Relaxed crystal structures

AsP (Fm-3m), relaxed in r2SCAN:
{"group": "Fm-3m", "cell": {"a": 5.176}, "sites": [["As", "4a", 0, 0, 0], ["P", "4b", 0.5, 0.5, 0.5]]}

BiP (C2/m), relaxed in r2SCAN:
{"group": "C2/m", "cell": {"a": 11.944, "b": 3.264, "c": 6.545, "beta": 109.07}, "sites": [["Bi", "4i", -0.0046, 0, 0.2531], ["P", "4i", 0.2333, 0, 0.3794]]}

BiP (C2/m), relaxed in PBEsol:
{"group": "C2/m", "cell": {"a": 11.352, "b": 3.232, "c": 6.428, "beta": 108.22}, "sites": [["Bi", "4i", -0.0134, 0, 0.244], ["P", "4i", 0.2361, 0, 0.3773]]}

PbP (Pmma), relaxed in r2SCAN:
{"group": "Pmma", "cell": {"a": 3.285, "b": 5.666, "c": 6.132}, "sites": [["Pb", "2e", 0.25, 0, 0.2583], ["P", "2f", 0.25, 0.5, 0.1171]]}
